Relaxed structures: amorphous Al70B25Zr5 oxynitride with 23% N

A learned potential made each cell by melting and quenching, and DFT then relaxed it at 0 K.

A cell of the glass, with its volume free (Al29B10N13O43Zr2), relaxed in r2SCAN+rVV10:
97
Lattice="10.3877 0 0 0 10.3877 0 0 0 10.3877" pbc="T T T"
Al 2.05 10.278 0.053
O 0.951 4.644 0.738
B 2.486 4.61 0.704
Al 7.377 8.242 0.692
Zr 7.308 5.351 0.806
O 10.294 7.623 0.779
N 6.249 9.671 0.934
O 7.915 1.95 1.049
B 4.764 9.578 0.976
N 9.217 3.995 1.383
O 1.439 10.258 1.634
B 8.64 2.725 1.933
O 3.007 4.464 1.914
B 0.034 4.673 1.892
O 8.433 9.522 1.877
B 7.163 10.134 1.944
O 7.717 7.077 1.996
O 6.085 4.931 2.29
Al 0.578 7.233 2.332
O 4.311 9.284 2.311
O 2.315 7.031 2.37
N 0.325 5.425 3.103
N 6.868 0.253 3.259
N 8.622 2.327 3.308
Al 2.409 5.293 3.312
Al 3.519 7.926 3.28
Al 1.35 9.943 3.277
O 0.139 8.597 3.378
B 7.265 1.657 3.528
Al 8.892 9.265 3.576
Al 7.166 6.917 3.66
Al 5.364 9.711 3.726
Al 6.429 4.235 3.842
O 7.897 5.303 4.003
N 5.46 7.703 4.073
N 6.278 2.46 4.156
O 2.663 9.172 4.234
O 1.184 0.955 4.389
O 3.487 6.422 4.408
O 2.825 3.938 4.487
Al 9.931 1.8 4.599
O 9.154 0.139 4.712
O 4.571 0.55 4.722
Al 9.456 4.801 4.658
B 4.872 6.502 4.669
O 8.19 8.003 4.681
O 0.226 3.479 4.973
B 5.467 1.674 5.121
N 5.519 5.28 5.231
Al 4.106 4.197 5.712
Zr 2.677 0.199 5.786
Al 1.746 3.404 5.784
O 4.716 2.558 6.023
Al 8.187 0.525 6.131
O 6.464 0.928 6.149
O 9.161 1.957 6.302
N 8.771 4.929 6.491
Al 8.333 7.981 6.479
O 2.071 1.983 6.743
Al 6.751 5.167 6.798
O 2.754 4.502 6.871
O 1.506 9.489 6.878
O 7.064 6.96 7.101
Al 8.63 3.26 7.287
O 6.857 3.384 7.324
O 9.857 7.41 7.271
N 8.676 9.637 7.304
Al 5.736 1.942 7.488
O 4.018 0.434 7.552
Al 0.076 9.063 7.726
N 4.176 7.908 7.757
Al 9.564 5.807 7.911
B 2.969 7.459 7.9
O 5.427 5.412 8.112
O 1.88 6.85 8.142
Al 2.995 1.765 8.292
O 0.475 4.629 8.415
Al 2.143 5.113 8.403
Al 5.834 7.181 8.415
O 4.49 2.666 8.592
O 6.192 8.983 8.596
Al 4.511 9.508 8.628
O 6.885 1.146 8.813
Al 7.625 9.893 8.79
O 8.955 2.941 9.034
Al 4.822 4.234 9.308
O 1.92 1.34 9.519
O 8.837 5.584 9.537
O 0.546 9.236 9.486
N 3.131 4.713 9.846
Al 7.444 2.444 9.854
Al 9.928 4.175 9.933
O 8.634 8.791 9.883
O 6.363 3.833 10.138
O 6.471 6.923 10.142
B 9.992 8.554 10.266
N 3.834 9.687 10.302

A cell of the glass, with its volume free (Al30B11N13O46Zr2), relaxed in r2SCAN+rVV10:
102
Lattice="10.2873 0 0 0 10.2873 0 0 0 10.2873" pbc="T T T"
Al 9.479 4.642 0.004
Al 3.421 2.871 0.063
O 6.755 6.747 0.31
O 10.199 0.467 0.587
B 7.178 2.562 0.667
O 0.772 5.414 0.651
Al 0.527 2.128 0.76
Al 8.017 8.235 0.789
O 6.528 3.703 0.981
Zr 4.71 7.583 1.24
Al 0.693 7.157 1.326
N 7.906 1.595 1.383
O 8.668 5.258 1.47
Al 6.851 5.359 1.563
O 9.61 8.349 1.695
Al 4.491 1.208 1.783
O 4.931 5.604 1.805
N 3.543 2.81 1.883
N 2.384 7.756 2.125
O 6.866 8.304 2.188
Al 10.146 9.983 2.151
B 2.55 9.209 2.314
N 3.949 9.761 2.25
O 0.635 2.574 2.36
O 1.521 10.01 2.657
B 8.132 1.564 2.753
Al 4.286 4.262 2.764
Al 2.135 2.932 3.023
O 5.55 1.428 3.118
O 0.645 6.563 3.12
O 8.966 0.487 3.276
N 7.111 6.068 3.327
B 1.915 7.108 3.435
B 7.195 7.57 3.409
O 4.697 7.836 3.407
B 4.518 9.178 3.476
B 6.179 2.52 3.631
O 7.55 2.46 3.629
O 2.7 4.549 3.578
Zr 9.184 5.655 3.655
N 5.429 3.7 4.143
O 9.571 3.887 4.121
N 7.799 8.143 4.521
O 1.894 2.291 4.639
Al 6.309 5.247 4.734
N 2.438 6.99 4.747
Al 8.337 9.883 4.741
O 4.529 9.527 4.862
Al 0.305 2.987 5.144
Al 2.391 5.204 5.186
Al 4.026 7.732 5.241
O 7.095 0.501 5.454
O 5.238 6.435 5.482
O 9.105 6.033 5.756
Al 2.605 1.368 5.928
O 4.348 1.671 5.897
N 9.701 9.229 5.852
B 0.651 9.653 5.889
O 1.888 10.034 5.9
Al 5.512 0.335 5.96
O 10.193 1.628 6.11
Al 5.035 3.398 6.113
O 0.967 4.418 6.053
Al 8.62 7.71 6.241
O 6.661 4.486 6.272
O 3.506 4.384 6.366
O 4.164 7.943 7.118
Al 9.978 5.448 7.243
Al 5.571 6.808 7.151
B 9.45 1.649 7.254
O 8.36 2.396 7.286
O 2.17 2.118 7.49
N 7.128 7.693 7.607
Al 7.346 3.701 7.745
Al 2.362 3.903 7.69
O 10.051 7.254 7.679
O 5.758 0.159 7.779
O 5.629 2.956 7.769
O 1.108 5.041 8.318
O 9.928 0.926 8.385
O 5.449 5.68 8.515
N 8.52 4.952 8.569
Al 1.503 0.882 8.684
Al 6.528 9.12 8.686
O 2.469 9.757 8.719
Al 5.679 1.592 8.822
Al 3.587 8.452 8.757
Al 7.513 6.434 8.969
B 10.107 7.49 9.024
B 4.232 5.571 9.199
N 3.387 4.36 9.295
O 7.209 2.117 9.558
Al 1.961 5.783 9.682
N 3.53 6.767 9.714
O 8.924 7.375 9.728
O 5.108 8.78 9.737
O 0.965 7.545 9.77
O 7.739 9.654 9.89
Al 8.694 1.005 9.992
O 1.93 1.982 10.023
O 9.639 2.933 10.108
O 4.653 1.528 10.242

A cell of the glass, with its volume free (Al29B10N13O43Zr2), relaxed in r2SCAN+rVV10:
97
Lattice="10.3663 0 0 0 10.3663 0 0 0 10.3663" pbc="T T T"
B 1.67 0.266 0.248
Zr 8.846 6.746 0.187
Al 1.345 5.646 0.257
O 7.76 4.634 0.532
O 8.771 8.773 0.51
Al 9.364 3.802 0.574
N 2.457 1.429 0.709
B 5.83 10.002 0.828
N 4.506 10.335 0.977
O 0.696 10.121 1.097
Al 9.659 0.899 1.192
N 10.116 5.409 1.234
O 2.269 4.523 1.402
Al 1.647 2.821 1.549
B 6.874 4.135 1.454
Al 0.971 8.419 1.513
N 10.149 2.577 1.735
O 6.885 2.828 1.764
O 7.371 7.17 1.835
O 6.731 10.205 1.896
O 6.108 5.096 2.151
Al 8.186 8.915 2.218
Al 3.6 0.791 2.297
O 9.95 7.847 2.437
O 2.341 7.928 2.455
O 9.073 0.091 2.596
B 6.616 6.307 2.556
Al 6.551 1.45 2.77
Al 10.155 6.174 2.942
O 3.756 6.174 3.238
Al 2.582 4.658 3.312
O 4.888 1.689 3.363
N 1.916 2.816 3.439
B 3.084 7.363 3.454
Al 0.039 2.647 3.608
N 2.488 0.375 3.688
O 6.384 6.589 3.915
O 1.104 5.5 3.962
O 7.763 8.926 3.99
B 2.437 1.702 4.247
Al 8.742 0.148 4.319
O 7.549 1.533 4.264
O 9.405 3.83 4.445
O 9.132 6.315 4.431
O 3.838 4.174 4.465
Al 5.098 5.41 4.459
O 10.218 1.284 4.702
O 6.288 3.948 4.682
Al 7.784 7.373 4.749
N 3.107 7.912 4.801
Al 4.818 2.793 4.864
Al 2.419 9.534 4.969
Al 7.859 3.155 5.159
Al 10.293 5.252 5.368
O 3.082 1.872 5.51
O 9.439 9.621 5.709
O 4.594 6.313 6.014
B 3.534 7.244 5.985
Al 0.21 0.504 6.247
O 7.779 7.462 6.51
O 1.618 9.817 6.493
O 5.085 2.779 6.66
O 0.461 4.304 6.813
O 0.502 6.561 6.814
N 8.042 3.159 6.922
Al 8.528 9.024 7.038
Al 3.589 2.056 7.246
O 3.072 7.453 7.267
O 10.245 1.504 7.584
Al 6.43 3.502 7.639
B 0.782 5.465 7.594
N 7.678 0.054 7.767
O 6.275 5.309 7.808
Al 4.653 6.225 7.92
Al 7.7 6.295 7.88
Al 0.59 3.029 8.104
O 4.397 0.782 8.274
Al 8.53 1.946 8.327
N 2.401 2.926 8.269
Zr 1.383 8.367 8.303
O 9.753 8.823 8.344
Al 6.161 0.639 8.551
B 2.694 4.286 8.575
O 3.934 4.825 8.637
N 1.527 5.231 8.823
O 9.116 5.924 8.799
O 6.656 2.286 8.956
O 4.961 7.642 8.967
O 7.294 7.572 9.094
O 9.708 3.222 9.33
B 6.087 8.25 9.336
Al 8.303 9.703 9.459
N 2.08 9.895 9.468
Al 3.607 0.493 9.835
N 6.345 9.595 9.883
O 8.86 0.913 10.018
O 1.013 7.436 10.363

A cell of the glass, with its volume free (Al28B11N13O43Zr2), relaxed in r2SCAN+rVV10:
97
Lattice="10.0579 0 0 0 10.0579 0 0 0 10.0579" pbc="T T T"
Al 4.86 4.589 0.047
O 7.898 0.726 0.291
O 5.23 0.774 0.33
N 6.35 5.672 0.437
Al 5.207 9.007 0.475
O 0.132 9.25 0.537
Al 8.343 9.148 0.717
O 7.569 3.073 0.793
Zr 1.745 5.552 0.783
Al 1.135 2.427 0.926
N 9.692 5.937 0.951
O 2.823 1.788 1.249
O 6.719 8.578 1.32
O 4.394 3.962 1.606
Al 8.234 1.769 1.753
B 6.521 5.955 1.82
O 9.98 1.64 1.995
O 1.48 3.92 1.964
O 4.189 8.814 2.009
B 9.093 5.953 2.232
N 2.53 6.501 2.378
N 7.732 6.375 2.516
O 8.576 9.51 2.511
B 5.044 4.243 2.742
Al 3.088 1.33 2.929
Al 2.223 8.262 2.95
O 1.938 10.04 2.91
N 5.548 5.66 2.954
Al 0.141 9.97 3.041
Al 7.423 8.304 3.076
B 4.861 9.233 3.163
O 7.498 1.915 3.439
O 9.837 5.609 3.351
O 0.546 8.207 3.535
Al 3.948 6.503 3.578
O 5.247 3.287 3.72
N 4.497 0.462 3.803
O 5.809 8.448 3.761
Zr 1.619 4.438 3.869
O 2.438 2.451 4.142
Al 7.028 6.068 4.259
Al 5.864 1.615 4.418
O 3.307 8.066 4.414
O 3.577 5.052 4.534
O 9.87 0.725 4.595
Al 9.931 6.972 4.607
Al 8.751 2.109 4.683
O 0.146 3.205 4.676
N 8.105 7.525 4.766
Al 1.156 1.719 5.206
Al 3.61 9.632 5.3
Al 4.905 4.096 5.394
O 1.189 5.906 5.396
O 6.501 5.009 5.551
O 6.767 0.493 5.666
O 2.268 0.531 6.054
N 5.465 2.431 6.119
O 9.143 5.279 6.074
B 8.44 7.985 6.096
O 9.869 7.862 6.33
N 8.031 2.558 6.367
B 0.404 5.236 6.369
B 6.737 1.675 6.58
O 4.542 9.229 6.718
Al 7.771 4.484 6.778
O 0.387 1.966 6.982
O 3.962 4.371 6.968
O 7.639 8.345 7.096
Al 6.286 9.435 7.202
B 9.174 2.582 7.308
N 1.068 4.775 7.538
O 2.682 7.251 7.537
Al 4.61 2.839 7.677
Al 2.801 5.423 7.735
Al 0.951 7.795 7.681
Al 1.715 1.03 7.759
O 6.62 1.014 7.94
O 7.329 5.501 8.166
Al 3.953 8.371 8.179
O 3.282 1.799 8.329
O 0.942 9.461 8.255
N 9.044 3.53 8.362
B 0.366 4.012 8.555
N 5.63 8.214 8.853
N 5.719 3.315 9.054
Al 6.865 6.92 9.128
O 0.639 6.905 9.17
O 3.374 5.359 9.439
Al 7.399 4.238 9.52
O 3.331 9.333 9.529
O 1.113 1.164 9.581
B 0.694 9.905 9.588
Al 6.56 1.715 9.654
O 1.06 3.706 9.695
O 8.442 7.646 9.676
Al 3.54 0.99 9.92
B 9.559 6.852 9.951

A cell of the glass, with its volume free (Al29B10N13O43Zr2), relaxed in r2SCAN+rVV10:
97
Lattice="10.1381 0 0 0 10.1381 0 0 0 10.1381" pbc="T T T"
Zr 5.684 6.597 0.011
B 0.123 4.47 0.127
O 1.489 9.94 0.107
O 8.953 4.797 0.349
N 8.745 1.182 0.46
Al 2.482 8.475 0.486
O 4.236 8.498 0.451
Al 9.832 9.822 0.451
N 1.317 5.08 0.553
O 3.096 1.919 0.694
O 5.978 0.161 1.087
O 7.013 2.603 1.208
B 5.178 8.961 1.406
O 6.175 7.908 1.527
B 8.062 1.739 1.554
N 4.318 3.636 1.668
B 3.202 2.723 1.869
O 1.742 7.702 1.912
B 4.511 5.076 1.989
N 5.933 5.408 2.047
O 3.563 6.006 2.041
Al 1.838 5.89 2.098
O 9.841 9.178 2.058
Al 6.054 3.595 2.339
O 4.648 9.201 2.722
Al 6.42 0.147 2.913
O 7.992 1.325 2.894
O 2.371 2.794 2.896
O 8.521 6.612 2.987
Al 6.675 6.876 2.961
Al 8.809 8.377 3.178
Al 1.304 8.73 3.286
O 1.065 5.148 3.534
O 2.059 0.149 3.561
N 7.171 8.798 3.768
Al 9.492 5.484 3.933
N 5.354 1.162 3.974
O 8.962 3.879 4.033
N 6.231 3.431 4.23
Al 7.959 2.538 4.254
Al 1.542 3.464 4.268
O 2.663 8.072 4.443
O 10.109 8.32 4.38
Zr 4.071 9.802 4.517
B 1.732 1.004 4.61
N 0.652 1.865 4.763
B 5.564 2.254 4.843
O 3.502 5.824 4.839
O 6.35 6.487 4.778
B 3.086 7.045 5.217
Al 6.756 8.129 5.428
Al 6.062 4.875 5.467
O 2.805 0.953 5.567
O 9.626 6.063 5.644
O 8.099 1.576 5.762
O 2.605 3.591 5.801
Al 9.773 7.811 6.03
O 5.344 9.002 6.066
Al 9.82 1.8 6.265
N 5.339 2.166 6.305
Al 3.263 5.178 6.503
O 7.348 4.462 6.615
O 3.071 7.17 6.625
O 8.081 8.102 6.634
Al 3.521 2.193 6.671
O 10.005 3.512 6.875
O 4.948 4.8 6.92
Al 8.984 4.965 6.867
Al 6.853 1.473 7.056
N 0.648 8.769 7.138
Al 2.332 8.424 7.701
O 1.957 5.128 7.779
N 9.993 0.948 7.884
Al 1.332 3.489 7.908
Al 5.174 9.248 7.891
Al 6.237 3.908 8.034
B 10.03 9.659 7.956
N 3.466 9.786 8.207
O 6.42 0.324 8.349
O 7.609 2.536 8.336
O 8.861 6.002 8.297
N 2.793 2.511 8.353
Al 8.001 7.737 8.485
O 6.114 7.823 8.484
O 9.224 9.022 9.043
Al 9.16 2.096 9.065
O 5.387 2.705 9.204
O 2.221 7.458 9.23
Al 2.651 0.906 9.308
O 6.812 5.039 9.283
O 0.255 3.348 9.377
Al 2.371 5.745 9.37
O 4.051 5.189 9.551
B 8.167 5.608 9.611
Al 3.903 3.345 9.837
Al 6.471 1.403 9.878
O 7.817 6.919 10.122

A cell of the glass, with its volume free (Al29B10N13O43Zr2), relaxed in r2SCAN+rVV10:
97
Lattice="10.1251 0 0 0 10.1251 0 0 0 10.1251" pbc="T T T"
O 7.623 1.631 0.263
B 8.577 4.964 0.349
O 4.35 7.268 0.429
Al 4.068 3.64 0.538
O 0.498 0.928 0.556
N 2.208 3.296 0.574
O 1.54 7.856 0.792
O 5.615 2.567 0.893
Al 3.148 8.531 0.945
B 8.65 8.613 0.87
O 5.729 9.966 1.152
B 6.831 2.081 1.293
O 0.824 5.544 1.409
N 7.923 4.932 1.604
O 3.419 10.103 1.773
N 9.091 7.902 1.859
Al 4.743 6.598 2.004
B 4.729 0.081 2.074
N 4.385 4.769 2.097
Al 1.313 3.888 2.173
Al 0.464 1.44 2.257
O 9.827 3.057 2.261
Al 7.909 6.588 2.366
Al 1.66 6.84 2.416
O 7.247 2.065 2.623
O 3.335 7.475 2.573
O 6.223 7.126 2.788
Al 8.286 3.639 2.86
B 3.38 4.824 2.947
O 1.856 2.24 3.002
O 9.745 0.388 3.326
O 5.14 0.338 3.405
N 2.194 5.007 3.566
O 0.961 7.895 3.6
Al 9.431 8.619 3.671
O 7.649 9.219 3.705
Al 6.906 0.663 3.773
O 8.491 6.969 4.081
Al 6.7 7.878 4.425
N 8.17 4.083 4.592
O 2.571 0.16 4.705
Al 2.131 1.827 4.67
Al 1.682 8.657 5.039
Al 4.258 9.812 5.023
Al 9.444 0.707 5.101
Al 8.24 5.72 5.265
N 7.627 1.211 5.418
Al 2.472 4.678 5.415
O 6.516 6.349 5.391
O 3.452 8.196 5.364
O 0.51 1.984 5.481
N 3.273 3.012 5.486
O 5.823 9.055 5.482
N 10.104 9.224 5.575
B 4.538 2.53 5.844
Al 7.481 2.978 5.813
O 4.899 1.19 6.002
O 5.662 3.507 6.011
O 3.72 5.805 6.089
Al 5.392 5.311 6.17
O 1.684 7.103 6.212
O 0.965 4.612 6.347
B 3.146 7.257 6.425
Al 6.649 0.079 6.622
Al 0.313 3.032 6.85
O 8.935 6.104 6.829
O 7.829 8.937 7.081
O 8.671 3.202 7.237
Al 0.578 6.208 7.25
Al 0.176 9.376 7.385
O 1.963 9.73 7.663
O 5.998 5.767 7.819
N 3.516 7.694 7.814
O 9.652 0.725 8.1
Zr 8.008 7.419 8.201
O 1.291 2.735 8.273
O 0.024 7.81 8.345
B 2.925 8.91 8.269
O 6.199 0.524 8.385
B 8.236 3.594 8.537
N 6.763 3.582 8.674
B 5.883 4.656 8.703
O 1.176 5.632 8.845
Al 4.737 6.855 8.905
O 6.191 7.885 9.06
Al 5.875 2.06 9.222
O 4.094 2.237 9.186
O 4.737 4.876 9.447
Zr 2.297 1.379 9.453
Al 0.96 4.016 9.515
O 3.272 9.51 9.497
N 9.151 3.917 9.571
Al 9.101 0.773 9.727
Al 6.403 9.469 9.745
O 8.789 6.258 9.873
N 8.243 9.245 9.9
Al 0.455 6.784 10.05
